Relaxed crystal structures

ZnTiO3 (R3c), relaxed in r2SCAN+U:
{"group": "R3c", "cell": {"a": 5.088, "c": 13.739}, "sites": [["Zn", "6a", 0, 0, 0], ["Ti", "6a", 0, 0, 0.2202], ["O", "18b", 0.0431, 0.344, 0.2838]]}

K2TiO3 (Cmcm), relaxed in r2SCAN+U:
{"group": "Cmcm", "cell": {"a": 10.04, "b": 6.956, "c": 5.458}, "sites": [["K", "8g", 0.1625, 0.1476, 0.25], ["Ti", "4c", 0, 0.5855, 0.25], ["O", "4c", 0, 0.8386, 0.25], ["O", "8e", 0.3739, 0, 0]]}

MgTi2O5 (Cmcm), relaxed in r2SCAN+U:
{"group": "Cmcm", "cell": {"a": 3.738, "b": 9.736, "c": 10.018}, "sites": [["Mg", "4c", 0, 0.1954, 0.25], ["Ti", "8f", 0, 0.1332, 0.567], ["O", "4c", 0, 0.7825, 0.25], ["O", "8f", 0, 0.0466, 0.1127], ["O", "8f", 0, 0.3132, 0.0623]]}

Tl2TiO3 (Pnma), relaxed in r2SCAN+U:
{"group": "Pnma", "cell": {"a": 12.569, "b": 3.807, "c": 9.754}, "sites": [["Tl", "4c", 0.1026, 0.25, 0.1405], ["Tl", "4c", 0.154, 0.25, 0.7641], ["Ti", "4c", 0.4035, 0.25, 0.966], ["O", "4c", 0.0555, 0.25, 0.4649], ["O", "4c", 0.3037, 0.25, 0.0962], ["O", "4c", 0.345, 0.25, 0.7951]]}

LaAgTiO4 (P4/nmm), relaxed in r2SCAN+U:
{"group": "P4/nmm", "origin": 2, "cell": {"a": 3.719, "c": 13.562}, "sites": [["Ag", "2c", 0.25, 0.25, 0.0747], ["La", "2c", 0.25, 0.25, 0.3926], ["Ti", "2c", 0.25, 0.25, 0.7731], ["O", "2c", 0.25, 0.25, 0.5692], ["O", "2c", 0.25, 0.25, 0.9039], ["O", "4f", 0.75, 0.25, 0.2658]]}

Pb2Ti4O9F2 (C2/m), relaxed in r2SCAN+U:
{"group": "C2/m", "cell": {"a": 14.773, "b": 3.824, "c": 10.275, "beta": 132.95}, "sites": [["Pb", "4i", 0.4169, 0, 0.1622], ["Ti", "4i", 0.1214, 0, 0.5454], ["Ti", "4i", 0.1601, 0, 0.2244], ["O", "2a", 0, 0, 0], ["O", "4i", 0.0615, 0, 0.6629], ["O", "4i", 0.1197, 0, 0.3519], ["O", "4i", 0.3018, 0, 0.7573], ["O", "4i", 0.3512, 0, 0.4287], ["F", "4i", 0.2145, 0, 0.0645]]}

La2MgTiO6 (P21/c), relaxed in r2SCAN+U:
{"group": "P2_1/c", "cell": {"a": 5.561, "b": 5.591, "c": 9.629, "beta": 125.2}, "sites": [["La", "4e", 0.2563, 0.0322, 0.7495], ["Mg", "2a", 0, 0, 0], ["Ti", "2d", 0.5, 0, 0.5], ["O", "4e", 0.1789, 0.0175, 0.2569], ["O", "4e", 0.2635, 0.7085, 0.0407], ["O", "4e", 0.3344, 0.221, 0.0423]]}

Li2TiGeO5 (P4/nmm), relaxed in r2SCAN+U:
{"group": "P4/nmm", "origin": 2, "cell": {"a": 6.608, "c": 4.43}, "sites": [["Li", "4d", 0, 0, 0], ["Ti", "2c", 0.25, 0.25, 0.3916], ["Ge", "2b", 0.75, 0.25, 0.5], ["O", "2c", 0.25, 0.25, 0.777], ["O", "8i", 0.25, 0.5368, 0.2663]]}

Li2TiSiO5 (P4/nmm), relaxed in r2SCAN+U:
{"group": "P4/nmm", "origin": 2, "cell": {"a": 6.431, "c": 4.395}, "sites": [["Li", "4d", 0, 0, 0], ["Ti", "2c", 0.25, 0.25, 0.4037], ["Si", "2b", 0.75, 0.25, 0.5], ["O", "2c", 0.25, 0.25, 0.793], ["O", "8i", 0.25, 0.545, 0.2825]]}
